Relaxed structures from a DFT study of AsH3 adsorbed on bare cubic TaN(100), distorted

They can include metastable forms and reference structures, such as a clean host or a free molecule. Learned potentials proposed many of the starting structures, and made any amorphous part.

A slab (AsH3N48Ta48), relaxed in r2SCAN+rVV10 with the first 32 atoms held:
100
Lattice="12.4087 0 0 0 12.4087 0 0 0 22" pbc="T T F"
N 0 0 5
N 3.102 0 5
N 6.204 0 5
N 9.306 0 5
Ta 1.551 1.551 5
Ta 4.653 1.551 5
Ta 7.755 1.551 5
Ta 10.858 1.551 5
N 0 3.102 5
N 3.102 3.102 5
N 6.204 3.102 5
N 9.306 3.102 5
Ta 1.551 4.653 5
Ta 4.653 4.653 5
Ta 7.755 4.653 5
Ta 10.858 4.653 5
N 0 6.204 5
N 3.102 6.204 5
N 6.204 6.204 5
N 9.306 6.204 5
Ta 1.551 7.755 5
Ta 4.653 7.755 5
Ta 7.755 7.755 5
Ta 10.858 7.755 5
N 0 9.306 5
N 3.102 9.306 5
N 6.204 9.306 5
N 9.306 9.306 5
Ta 1.551 10.858 5
Ta 4.653 10.858 5
Ta 7.755 10.858 5
Ta 10.858 10.858 5
N 4.649 1.346 7.111
N 10.842 1.378 7.141
N 1.612 1.736 7.107
N 7.797 1.708 7.133
Ta 3.321 3.083 7.148
Ta 9.471 3.112 7.11
N 1.602 4.467 7.106
N 7.768 4.471 7.15
N 4.604 4.832 7.106
N 10.854 4.839 7.144
Ta 9.151 6.195 7.116
N 4.588 7.564 7.104
N 10.825 7.609 7.144
N 1.608 7.949 7.106
N 7.779 7.929 7.139
Ta 9.438 9.357 7.125
N 1.593 10.684 7.109
N 7.71 10.683 7.078
N 10.896 11.036 7.142
N 4.662 11.059 7.098
Ta 9.179 12.359 7.146
Ta 0.16 0.01 7.192
Ta 6.076 3.094 7.208
Ta 12.329 3.105 7.222
Ta 0.141 6.217 7.192
Ta 2.882 6.209 7.156
Ta 6.287 6.199 7.221
Ta 3.311 9.328 7.155
Ta 6.056 9.299 7.216
Ta 12.33 9.311 7.234
Ta 2.911 12.407 7.155
Ta 6.346 12.401 7.284
Ta 7.661 1.475 9.223
Ta 1.435 1.632 9.221
Ta 4.745 1.571 9.211
Ta 10.992 1.666 9.242
Ta 10.991 4.539 9.241
Ta 1.44 4.572 9.223
Ta 4.776 4.715 9.225
Ta 7.635 4.761 9.245
Ta 7.624 7.629 9.242
Ta 4.768 7.672 9.222
Ta 1.439 7.842 9.224
Ta 10.988 7.879 9.245
Ta 11.005 10.749 9.248
Ta 1.445 10.781 9.225
Ta 4.726 10.828 9.204
N 3.075 0.003 9.343
N 9.298 6.203 9.344
N 9.322 9.297 9.349
Ta 7.712 10.95 9.276
N 9.353 0.038 9.352
N 3.142 3.117 9.393
N 9.325 3.111 9.35
N 3.071 6.198 9.354
N 3.141 9.288 9.409
N 12.398 0.003 9.546
N 12.38 6.21 9.537
N 6.25 3.108 9.599
N 6.234 9.285 9.555
N 6.115 0.005 9.671
N 0.028 3.107 9.926
N 6.178 6.198 9.919
N 0.028 9.309 9.932
As 7.919 10.95 11.98
H 8.77 9.902 12.654
H 8.472 12.153 12.703
H 6.685 10.77 12.829

A slab (AsH3N48Ta48), relaxed in r2SCAN+rVV10 with the first 32 atoms held:
100
Lattice="12.4087 0 0 0 12.4087 0 0 0 22" pbc="T T F"
N 0 0 5
N 3.102 0 5
N 6.204 0 5
N 9.306 0 5
Ta 1.551 1.551 5
Ta 4.653 1.551 5
Ta 7.755 1.551 5
Ta 10.858 1.551 5
N 0 3.102 5
N 3.102 3.102 5
N 6.204 3.102 5
N 9.306 3.102 5
Ta 1.551 4.653 5
Ta 4.653 4.653 5
Ta 7.755 4.653 5
Ta 10.858 4.653 5
N 0 6.204 5
N 3.102 6.204 5
N 6.204 6.204 5
N 9.306 6.204 5
Ta 1.551 7.755 5
Ta 4.653 7.755 5
Ta 7.755 7.755 5
Ta 10.858 7.755 5
N 0 9.306 5
N 3.102 9.306 5
N 6.204 9.306 5
N 9.306 9.306 5
Ta 1.551 10.858 5
Ta 4.653 10.858 5
Ta 7.755 10.858 5
Ta 10.858 10.858 5
N 4.647 1.346 7.111
N 10.843 1.378 7.142
N 1.61 1.733 7.107
N 7.793 1.716 7.134
Ta 3.319 3.084 7.147
Ta 9.469 3.111 7.112
N 1.602 4.465 7.105
N 4.602 4.832 7.106
N 10.855 4.836 7.143
Ta 9.154 6.194 7.116
N 4.59 7.567 7.104
N 10.83 7.598 7.146
N 1.609 7.949 7.105
N 7.777 7.926 7.138
Ta 9.447 9.341 7.122
N 1.593 10.683 7.108
N 7.726 10.681 7.085
N 10.883 11.034 7.139
N 4.662 11.06 7.101
Ta 9.172 12.372 7.141
Ta 0.158 0.008 7.192
Ta 6.073 3.096 7.209
Ta 12.329 3.104 7.223
N 7.768 4.472 7.151
Ta 0.142 6.215 7.192
Ta 2.882 6.208 7.156
Ta 6.287 6.199 7.223
Ta 3.312 9.329 7.156
Ta 6.059 9.3 7.215
Ta 12.329 9.307 7.23
Ta 2.911 12.406 7.156
Ta 6.348 12.403 7.277
Ta 7.662 1.474 9.222
Ta 1.434 1.63 9.221
Ta 4.742 1.575 9.209
Ta 10.992 1.665 9.242
Ta 10.99 4.539 9.241
Ta 1.441 4.571 9.223
Ta 4.777 4.717 9.225
Ta 7.635 4.759 9.247
Ta 7.626 7.625 9.241
Ta 4.77 7.671 9.223
Ta 1.44 7.841 9.224
Ta 10.991 7.874 9.247
Ta 11.007 10.746 9.243
Ta 1.443 10.777 9.223
Ta 4.726 10.831 9.204
N 3.073 0.001 9.344
N 9.35 0.029 9.35
N 9.3 6.201 9.345
Ta 7.693 10.953 9.277
N 3.141 3.117 9.394
N 9.324 3.108 9.352
N 3.071 6.198 9.354
N 3.141 9.287 9.408
N 9.327 9.299 9.352
N 12.397 0.002 9.544
N 12.382 6.207 9.54
N 6.238 9.283 9.547
N 6.249 3.107 9.598
N 6.11 0.013 9.666
N 0.027 3.106 9.924
N 6.179 6.198 9.922
N 0.027 9.307 9.935
As 7.955 10.941 11.98
H 9.353 10.931 12.548
H 7.417 9.783 12.783
H 7.403 12.05 12.84

A slab (AsH3N48Ta48), relaxed in r2SCAN+rVV10 with the first 32 atoms held:
100
Lattice="12.4087 0 0 0 12.4087 0 0 0 22" pbc="T T F"
N 0 0 5
N 3.102 0 5
N 6.204 0 5
N 9.306 0 5
Ta 1.551 1.551 5
Ta 4.653 1.551 5
Ta 7.755 1.551 5
Ta 10.858 1.551 5
N 0 3.102 5
N 3.102 3.102 5
N 6.204 3.102 5
N 9.306 3.102 5
Ta 1.551 4.653 5
Ta 4.653 4.653 5
Ta 7.755 4.653 5
Ta 10.858 4.653 5
N 0 6.204 5
N 3.102 6.204 5
N 6.204 6.204 5
N 9.306 6.204 5
Ta 1.551 7.755 5
Ta 4.653 7.755 5
Ta 7.755 7.755 5
Ta 10.858 7.755 5
N 0 9.306 5
N 3.102 9.306 5
N 6.204 9.306 5
N 9.306 9.306 5
Ta 1.551 10.858 5
Ta 4.653 10.858 5
Ta 7.755 10.858 5
Ta 10.858 10.858 5
N 7.693 4.476 7.046
Ta 9.13 0.01 7.138
N 4.611 1.347 7.119
N 1.618 1.731 7.106
N 7.785 1.75 7.116
Ta 3.291 3.118 7.146
Ta 9.448 3.174 7.132
N 1.594 4.487 7.107
N 10.906 4.841 7.143
N 4.668 4.855 7.107
N 4.646 7.569 7.137
N 10.843 7.562 7.134
N 1.616 7.944 7.106
N 7.84 7.902 7.104
Ta 3.315 9.304 7.118
Ta 9.507 9.305 7.119
N 1.593 10.68 7.105
N 7.811 10.683 7.114
N 4.641 11.046 7.137
N 10.846 11.058 7.137
Ta 0.132 0.022 7.198
Ta 6.329 -0.001 7.221
N 10.809 1.412 7.155
Ta 6.065 3.097 7.231
Ta 12.336 3.105 7.219
Ta 9.16 6.143 7.183
Ta 0.157 6.213 7.206
Ta 2.925 6.207 7.156
Ta 6.138 9.301 7.206
Ta 12.332 9.308 7.212
Ta 2.906 12.405 7.157
Ta 6.358 6.213 7.263
Ta 7.659 1.474 9.209
Ta 1.447 1.632 9.222
Ta 4.743 1.599 9.215
Ta 1.465 4.579 9.226
Ta 4.74 4.571 9.212
Ta 1.452 7.817 9.216
Ta 7.649 7.833 9.222
Ta 4.787 7.855 9.245
Ta 10.987 7.856 9.236
Ta 1.444 10.805 9.214
Ta 4.785 10.773 9.242
Ta 7.65 10.827 9.223
Ta 10.981 10.758 9.233
Ta 11.008 1.68 9.256
Ta 11.029 4.549 9.251
Ta 7.753 4.702 9.259
N 3.097 6.212 9.323
N 3.079 12.405 9.325
N 9.287 12.398 9.338
N 3.132 3.093 9.445
N 9.343 3.084 9.37
N 9.348 6.253 9.353
N 3.133 9.315 9.396
N 9.327 9.318 9.393
N 12.377 0.008 9.551
N 6.265 3.087 9.623
N 6.155 6.222 9.575
N 12.404 6.208 9.564
N 6.157 12.395 9.648
N 0.037 9.311 9.871
N 6.233 9.312 9.908
N 0.041 3.108 9.957
As 7.941 4.844 11.943
H 8.106 6.199 12.585
H 9.078 4.15 12.651
H 6.824 4.343 12.825

A slab (AsH3N48Ta48), relaxed in r2SCAN+rVV10 with the first 32 atoms held:
100
Lattice="12.4087 0 0 0 12.4087 0 0 0 22" pbc="T T F"
N 0 0 5
N 3.102 0 5
N 6.204 0 5
N 9.306 0 5
Ta 1.551 1.551 5
Ta 4.653 1.551 5
Ta 7.755 1.551 5
Ta 10.858 1.551 5
N 0 3.102 5
N 3.102 3.102 5
N 6.204 3.102 5
N 9.306 3.102 5
Ta 1.551 4.653 5
Ta 4.653 4.653 5
Ta 7.755 4.653 5
Ta 10.858 4.653 5
N 0 6.204 5
N 3.102 6.204 5
N 6.204 6.204 5
N 9.306 6.204 5
Ta 1.551 7.755 5
Ta 4.653 7.755 5
Ta 7.755 7.755 5
Ta 10.858 7.755 5
N 0 9.306 5
N 3.102 9.306 5
N 6.204 9.306 5
N 9.306 9.306 5
Ta 1.551 10.858 5
Ta 4.653 10.858 5
Ta 7.755 10.858 5
Ta 10.858 10.858 5
N 4.589 1.362 7.105
N 10.829 1.398 7.144
N 1.608 1.745 7.106
N 7.778 1.723 7.139
Ta 9.444 3.142 7.122
N 1.593 4.479 7.109
N 7.721 4.478 7.081
N 10.887 4.831 7.143
N 4.663 4.856 7.099
Ta 9.175 6.164 7.144
N 4.649 7.55 7.111
N 10.844 7.584 7.141
N 1.611 7.938 7.106
N 7.793 7.917 7.134
Ta 3.319 9.288 7.148
Ta 9.47 9.316 7.111
N 1.602 10.67 7.106
N 7.768 10.676 7.149
N 4.603 11.037 7.105
N 10.854 11.041 7.143
Ta 9.152 12.399 7.116
Ta 0.141 0.011 7.192
Ta 2.882 0.004 7.156
Ta 3.311 3.124 7.155
Ta 6.06 3.096 7.218
Ta 12.329 3.106 7.232
Ta 0.158 6.213 7.193
Ta 2.911 6.202 7.155
Ta 6.074 9.3 7.208
Ta 12.329 9.309 7.223
Ta 6.287 12.404 7.222
Ta 6.348 6.197 7.282
Ta 7.624 1.424 9.243
Ta 4.768 1.469 9.222
Ta 1.44 1.636 9.224
Ta 10.989 1.672 9.245
Ta 11.006 4.544 9.248
Ta 1.444 4.576 9.225
Ta 4.725 4.623 9.204
Ta 7.66 7.679 9.223
Ta 1.434 7.835 9.221
Ta 4.743 7.777 9.21
Ta 10.991 7.87 9.242
Ta 10.991 10.744 9.241
Ta 1.441 10.776 9.223
Ta 4.776 10.92 9.224
Ta 7.635 10.964 9.244
N 9.324 3.094 9.346
Ta 7.707 4.747 9.275
N 3.074 6.206 9.344
N 9.298 12.407 9.345
N 3.141 3.083 9.41
N 9.349 6.24 9.35
N 3.14 9.321 9.394
N 9.324 9.315 9.351
N 3.071 12.403 9.354
N 12.381 0.004 9.539
N 12.397 6.207 9.546
N 6.235 3.081 9.557
N 6.248 9.312 9.599
N 6.112 6.21 9.669
N 0.028 3.104 9.932
N 0.028 9.311 9.924
N 6.178 12.403 9.918
As 7.904 4.736 11.982
H 8.731 3.668 12.654
H 8.474 5.922 12.72
H 6.66 4.572 12.818

A slab (AsH3N48Ta48), relaxed in r2SCAN+rVV10 with the first 32 atoms held:
100
Lattice="12.4087 0 0 0 12.4087 0 0 0 22" pbc="T T F"
N 0 0 5
N 3.102 0 5
N 6.204 0 5
N 9.306 0 5
Ta 1.551 1.551 5
Ta 4.653 1.551 5
Ta 7.755 1.551 5
Ta 10.858 1.551 5
N 0 3.102 5
N 3.102 3.102 5
N 6.204 3.102 5
N 9.306 3.102 5
Ta 1.551 4.653 5
Ta 4.653 4.653 5
Ta 7.755 4.653 5
Ta 10.858 4.653 5
N 0 6.204 5
N 3.102 6.204 5
N 6.204 6.204 5
N 9.306 6.204 5
Ta 1.551 7.755 5
Ta 4.653 7.755 5
Ta 7.755 7.755 5
Ta 10.858 7.755 5
N 0 9.306 5
N 3.102 9.306 5
N 6.204 9.306 5
N 9.306 9.306 5
Ta 1.551 10.858 5
Ta 4.653 10.858 5
Ta 7.755 10.858 5
Ta 10.858 10.858 5
N 4.609 1.359 7.102
N 10.845 1.382 7.141
N 1.6 1.738 7.101
N 7.768 1.721 7.146
Ta 9.449 3.107 7.114
N 1.599 4.465 7.103
N 7.761 4.479 7.146
N 4.605 4.84 7.103
N 10.851 4.826 7.146
Ta 9.163 6.199 7.114
N 4.604 7.568 7.101
N 10.845 7.585 7.146
N 1.597 7.946 7.103
N 7.767 7.925 7.142
Ta 9.45 9.313 7.114
N 1.593 10.67 7.104
N 7.759 10.684 7.141
N 4.612 11.046 7.103
N 10.853 11.03 7.142
Ta 9.163 12.401 7.115
Ta 0.146 0.001 7.197
Ta 3.319 3.099 7.16
Ta 6.057 3.1 7.194
Ta 12.322 3.103 7.229
Ta 0.147 6.206 7.194
Ta 2.884 6.207 7.16
Ta 6.291 6.203 7.229
Ta 3.317 9.309 7.16
Ta 6.057 9.306 7.199
Ta 12.319 9.308 7.234
Ta 2.887 12.406 7.16
Ta 6.296 12.407 7.235
Ta 7.627 1.442 9.24
Ta 4.766 1.482 9.221
Ta 1.431 1.628 9.221
Ta 10.985 1.668 9.241
Ta 10.985 4.536 9.243
Ta 1.432 4.572 9.223
Ta 4.772 4.734 9.222
Ta 7.628 4.77 9.243
Ta 7.628 7.637 9.24
Ta 4.773 7.677 9.221
Ta 1.436 7.828 9.221
Ta 10.988 7.867 9.242
Ta 1.434 10.783 9.223
Ta 4.77 10.931 9.222
N 9.299 0.012 9.325
N 9.316 3.104 9.348
N 9.297 6.202 9.347
N 9.315 9.294 9.329
Ta 10.985 10.737 9.255
Ta 7.631 10.979 9.257
N 3.066 0.001 9.366
N 3.137 3.104 9.366
N 3.067 6.203 9.364
N 3.139 9.305 9.367
N 12.377 0 9.546
N 6.235 3.105 9.549
N 12.379 6.202 9.547
N 6.236 9.305 9.543
N 6.166 0.009 9.903
N 0.025 3.101 9.92
N 6.178 6.205 9.919
N 0.035 9.301 9.911
H 8.136 10.677 11.568
H 10.337 10.834 11.632
H 9.094 12.36 12.585
As 9.201 10.847 12.681

A slab (AsH3N48Ta48), relaxed in r2SCAN+rVV10 with the first 32 atoms held:
100
Lattice="12.4087 0 0 0 12.4087 0 0 0 22" pbc="T T F"
N 0 0 5
N 3.102 0 5
N 6.204 0 5
N 9.306 0 5
Ta 1.551 1.551 5
Ta 4.653 1.551 5
Ta 7.755 1.551 5
Ta 10.858 1.551 5
N 0 3.102 5
N 3.102 3.102 5
N 6.204 3.102 5
N 9.306 3.102 5
Ta 1.551 4.653 5
Ta 4.653 4.653 5
Ta 7.755 4.653 5
Ta 10.858 4.653 5
N 0 6.204 5
N 3.102 6.204 5
N 6.204 6.204 5
N 9.306 6.204 5
Ta 1.551 7.755 5
Ta 4.653 7.755 5
Ta 7.755 7.755 5
Ta 10.858 7.755 5
N 0 9.306 5
N 3.102 9.306 5
N 6.204 9.306 5
N 9.306 9.306 5
Ta 1.551 10.858 5
Ta 4.653 10.858 5
Ta 7.755 10.858 5
Ta 10.858 10.858 5
N 4.601 1.352 7.106
N 10.799 1.43 7.14
N 7.778 1.692 7.117
N 1.593 1.754 7.106
Ta 9.383 3.202 7.144
N 1.591 4.478 7.101
N 7.691 4.5 7.141
N 4.626 4.847 7.069
N 10.919 4.824 7.118
Ta 9.188 6.123 7.119
N 4.662 7.54 7.091
N 10.848 7.597 7.137
N 7.775 7.866 7.105
N 1.595 7.951 7.111
Ta 3.313 9.287 7.135
Ta 9.45 9.329 7.117
N 1.597 10.685 7.103
N 4.596 11.027 7.112
N 10.871 11.034 7.139
Ta 9.165 12.362 7.107
Ta 0.14 0.024 7.187
Ta 2.879 0.015 7.157
Ta 3.317 3.112 7.173
Ta 6.018 3.106 7.163
Ta 0.171 6.221 7.192
Ta 2.905 6.21 7.157
Ta 6.063 9.28 7.226
Ta 12.327 9.312 7.236
N 7.745 10.657 7.167
Ta 6.287 12.374 7.228
Ta 12.327 3.107 7.251
Ta 6.335 6.136 7.364
Ta 4.763 1.39 9.212
Ta 7.633 1.398 9.221
Ta 1.426 1.639 9.225
Ta 10.975 1.662 9.239
Ta 1.422 4.593 9.221
Ta 10.944 4.551 9.229
Ta 7.714 7.651 9.215
Ta 1.435 7.848 9.225
Ta 4.7 7.81 9.198
Ta 11 7.869 9.238
Ta 10.973 10.745 9.238
Ta 1.434 10.784 9.224
Ta 4.778 10.921 9.234
Ta 4.805 4.647 9.302
N 3.067 6.211 9.329
N 9.387 6.245 9.266
Ta 7.628 10.953 9.264
N 6.248 3.015 9.352
N 3.123 3.076 9.35
N 9.296 3.096 9.39
N 3.129 9.331 9.405
N 9.32 9.3 9.371
N 3.058 12.398 9.368
N 9.306 12.391 9.351
N 12.371 0.006 9.538
N 12.393 6.218 9.537
N 6.254 9.301 9.583
Ta 7.641 4.748 9.71
N 6.118 6.332 9.658
N 0.013 3.112 9.892
N 0.023 9.321 9.924
N 6.192 12.391 9.949
H 8.299 5.364 11.237
H 4.702 4.178 11.313
As 6.196 4.176 11.908
H 5.958 5.568 12.484

A slab (AsH3N48Ta48), relaxed in rev-vdW-DF2 with the first 32 atoms held:
100
Lattice="12.4534 0 0 0 12.4534 0 0 0 22.0792" pbc="T T F"
N 0 0 5.018
N 3.113 0 5.018
N 6.226 0 5.018
N 9.339 0 5.018
Ta 1.557 1.557 5.018
Ta 4.67 1.557 5.018
Ta 7.783 1.557 5.018
Ta 10.897 1.557 5.018
N 0 3.113 5.018
N 3.113 3.113 5.018
N 6.226 3.113 5.018
N 9.339 3.113 5.018
Ta 1.557 4.67 5.018
Ta 4.67 4.67 5.018
Ta 7.783 4.67 5.018
Ta 10.897 4.67 5.018
N 0 6.226 5.018
N 3.113 6.226 5.018
N 6.226 6.226 5.018
N 9.339 6.226 5.018
Ta 1.557 7.783 5.018
Ta 4.67 7.783 5.018
Ta 7.783 7.783 5.018
Ta 10.897 7.783 5.018
N 0 9.339 5.018
N 3.113 9.339 5.018
N 6.226 9.339 5.018
N 9.339 9.339 5.018
Ta 1.557 10.897 5.018
Ta 4.67 10.897 5.018
Ta 7.783 10.897 5.018
Ta 10.897 10.897 5.018
N 1.58 1.736 7.15
N 7.77 4.498 7.1
N 4.669 4.852 7.148
N 1.582 7.957 7.149
N 1.574 10.723 7.15
Ta 0.121 0.008 7.242
Ta 2.94 0.003 7.175
N 4.646 1.376 7.154
N 10.874 1.391 7.169
N 7.798 1.731 7.156
Ta 3.279 3.119 7.177
Ta 9.488 3.13 7.172
N 1.573 4.496 7.153
N 10.894 4.846 7.161
Ta 0.125 6.227 7.242
Ta 2.946 6.224 7.172
Ta 9.181 6.211 7.187
N 4.657 7.605 7.163
N 10.883 7.608 7.162
N 7.805 7.953 7.155
Ta 3.283 9.341 7.166
Ta 9.501 9.339 7.167
N 7.8 10.722 7.158
N 4.652 11.077 7.16
N 10.886 11.073 7.161
Ta 9.18 12.452 7.166
Ta 6.341 0 7.254
Ta 6.105 3.116 7.263
Ta 12.345 3.114 7.256
Ta 6.36 6.223 7.276
Ta 6.113 9.339 7.252
Ta 12.347 9.339 7.253
Ta 7.693 1.494 9.267
Ta 1.48 1.561 9.262
Ta 4.739 1.586 9.268
Ta 10.994 1.63 9.28
Ta 4.729 4.61 9.263
Ta 11.012 4.599 9.277
Ta 1.485 4.66 9.264
Ta 7.746 4.717 9.31
Ta 1.475 7.785 9.261
Ta 4.754 7.846 9.273
Ta 7.702 7.789 9.263
Ta 10.987 7.852 9.274
Ta 10.986 10.827 9.271
Ta 1.474 10.89 9.262
Ta 4.754 10.857 9.272
Ta 7.699 10.931 9.267
N 9.355 3.099 9.419
N 3.095 6.23 9.409
N 9.36 6.257 9.405
N 3.127 9.344 9.448
N 9.346 9.348 9.441
N 3.092 12.448 9.418
N 9.334 12.45 9.41
N 3.126 3.107 9.469
N 12.423 0 9.63
N 6.255 3.098 9.646
N 6.165 6.242 9.622
N 12.431 6.226 9.635
N 6.261 9.35 9.725
N 6.181 12.449 9.693
N 0.044 3.11 9.771
N 0.039 9.341 9.753
As 7.895 4.782 12.021
H 8.43 6.022 12.728
H 8.742 3.75 12.755
H 6.626 4.617 12.848

A slab (AsH3N48Ta48), relaxed in vdW-DF2 with the first 32 atoms held:
100
Lattice="12.7711 0 0 0 12.7711 0 0 0 22.6424" pbc="T T F"
N 0 0 5.146
N 3.193 0 5.146
N 6.385 0 5.146
N 9.578 0 5.146
Ta 1.596 1.596 5.146
Ta 4.789 1.596 5.146
Ta 7.981 1.596 5.146
Ta 11.175 1.596 5.146
N 0 3.193 5.146
N 3.193 3.193 5.146
N 6.385 3.193 5.146
N 9.578 3.193 5.146
Ta 1.596 4.789 5.146
Ta 4.789 4.789 5.146
Ta 7.981 4.789 5.146
Ta 11.175 4.789 5.146
N 0 6.385 5.146
N 3.193 6.385 5.146
N 6.385 6.385 5.146
N 9.578 6.385 5.146
Ta 1.596 7.981 5.146
Ta 4.789 7.981 5.146
Ta 7.981 7.981 5.146
Ta 11.175 7.981 5.146
N 0 9.578 5.146
N 3.193 9.578 5.146
N 6.385 9.578 5.146
N 9.578 9.578 5.146
Ta 1.596 11.175 5.146
Ta 4.789 11.175 5.146
Ta 7.981 11.175 5.146
Ta 11.175 11.175 5.146
N 4.722 1.369 7.317
N 1.669 1.786 7.323
N 1.658 4.614 7.328
N 7.818 4.673 7.282
N 4.756 4.963 7.326
N 4.738 7.785 7.316
N 1.666 8.194 7.322
Ta 9.708 9.632 7.32
N 1.65 11.006 7.333
N 4.743 11.338 7.327
Ta 9.456 12.714 7.32
Ta 0.163 0.03 7.409
Ta 2.953 0.009 7.375
N 11.108 1.535 7.356
N 8.027 1.753 7.359
Ta 3.439 3.181 7.375
Ta 6.194 3.159 7.405
Ta 9.615 3.375 7.355
N 11.306 4.93 7.379
Ta 9.524 6.221 7.384
Ta 0.197 6.411 7.403
Ta 2.966 6.396 7.38
N 11.144 7.83 7.36
N 8.05 8.055 7.359
Ta 6.234 9.546 7.413
Ta 3.441 9.561 7.377
N 7.965 10.978 7.399
N 11.196 11.369 7.397
Ta 12.739 3.195 7.513
Ta 6.441 6.387 7.537
Ta 12.71 9.597 7.487
Ta 6.453 12.753 7.486
Ta 7.82 1.437 9.544
Ta 4.924 1.476 9.533
Ta 1.441 1.71 9.546
Ta 11.305 1.765 9.542
Ta 1.487 4.681 9.543
Ta 7.862 7.847 9.549
Ta 4.942 7.881 9.547
Ta 1.454 8.111 9.539
Ta 11.325 8.122 9.545
Ta 1.457 11.073 9.543
Ta 4.94 11.279 9.541
N 9.525 0.011 9.596
N 3.215 3.174 9.591
N 9.609 3.212 9.612
Ta 11.367 4.671 9.574
Ta 4.965 4.893 9.554
Ta 7.948 4.898 9.59
N 3.204 6.381 9.59
N 9.625 6.444 9.625
N 3.208 9.592 9.593
N 9.631 9.588 9.599
Ta 11.332 11.025 9.571
Ta 7.839 11.319 9.568
N 3.177 12.754 9.589
N 12.717 0.02 9.786
N 6.405 3.179 9.776
N 0.003 6.396 9.801
N 6.44 9.566 9.803
N 6.361 6.402 10.243
N 0.036 3.198 10.291
N 0.028 9.583 10.29
N 6.364 12.768 10.29
As 8.233 4.748 12.438
H 9.214 3.781 13.103
H 8.619 5.989 13.243
H 7.009 4.375 13.273

A slab (AsH3N48Ta48), relaxed in RPBE with the first 32 atoms held:
100
Lattice="12.5552 0 0 0 12.5552 0 0 0 22.2596" pbc="T T F"
N 0 0 5.059
N 3.139 0 5.059
N 6.277 0 5.059
N 9.416 0 5.059
Ta 1.569 1.569 5.059
Ta 4.708 1.569 5.059
Ta 7.846 1.569 5.059
Ta 10.986 1.569 5.059
N 0 3.139 5.059
N 3.139 3.139 5.059
N 6.277 3.139 5.059
N 9.416 3.139 5.059
Ta 1.569 4.708 5.059
Ta 4.708 4.708 5.059
Ta 7.846 4.708 5.059
Ta 10.986 4.708 5.059
N 0 6.277 5.059
N 3.139 6.277 5.059
N 6.277 6.277 5.059
N 9.416 6.277 5.059
Ta 1.569 7.846 5.059
Ta 4.708 7.846 5.059
Ta 7.846 7.846 5.059
Ta 10.986 7.846 5.059
N 0 9.416 5.059
N 3.139 9.416 5.059
N 6.277 9.416 5.059
N 9.416 9.416 5.059
Ta 1.569 10.986 5.059
Ta 4.708 10.986 5.059
Ta 7.846 10.986 5.059
Ta 10.986 10.986 5.059
Ta 2.933 0.001 7.248
N 4.656 1.385 7.194
N 10.963 1.402 7.228
N 7.869 1.739 7.221
N 1.619 1.756 7.194
Ta 3.335 3.153 7.245
Ta 9.559 3.155 7.214
N 1.61 4.536 7.197
N 7.841 4.535 7.185
N 4.71 4.902 7.194
N 10.987 4.884 7.223
Ta 2.956 6.276 7.244
Ta 9.276 6.262 7.232
N 4.699 7.654 7.201
N 10.971 7.675 7.223
N 1.618 8.02 7.195
N 7.868 8.019 7.217
Ta 3.336 9.408 7.239
Ta 9.568 9.42 7.21
N 1.61 10.804 7.194
N 7.861 10.809 7.228
N 4.663 11.168 7.196
N 10.978 11.161 7.223
Ta 9.269 12.547 7.212
Ta 0.132 0.006 7.278
Ta 6.152 3.139 7.301
Ta 12.475 3.14 7.29
Ta 0.139 6.28 7.276
Ta 6.411 6.27 7.339
Ta 6.152 9.417 7.288
Ta 12.474 9.415 7.29
Ta 6.361 12.552 7.288
Ta 7.719 1.446 9.34
Ta 4.81 1.508 9.328
Ta 1.468 1.648 9.331
Ta 11.123 1.683 9.346
Ta 1.47 4.631 9.33
Ta 11.138 4.596 9.346
Ta 4.779 4.686 9.317
Ta 7.747 7.785 9.326
Ta 1.458 7.919 9.33
Ta 4.791 7.87 9.321
Ta 11.114 7.955 9.343
Ta 1.466 10.906 9.332
Ta 11.115 10.874 9.342
Ta 4.816 11.031 9.332
Ta 7.725 11.079 9.343
Ta 7.781 4.802 9.395
N 3.18 3.127 9.547
N 9.447 3.131 9.471
N 3.105 6.277 9.477
N 9.439 6.308 9.469
N 3.175 9.426 9.536
N 9.434 9.422 9.488
N 3.105 12.551 9.49
N 9.398 12.551 9.476
N 12.536 0 9.663
N 6.301 3.116 9.686
N 12.547 6.278 9.668
N 6.308 9.422 9.736
N 6.19 6.295 9.782
N 0.032 3.137 10.028
N 0.026 9.418 10.015
N 6.241 12.549 9.984
As 7.95 4.792 12.206
H 8.571 3.605 12.937
H 6.675 4.856 13.042
H 8.706 5.879 12.967
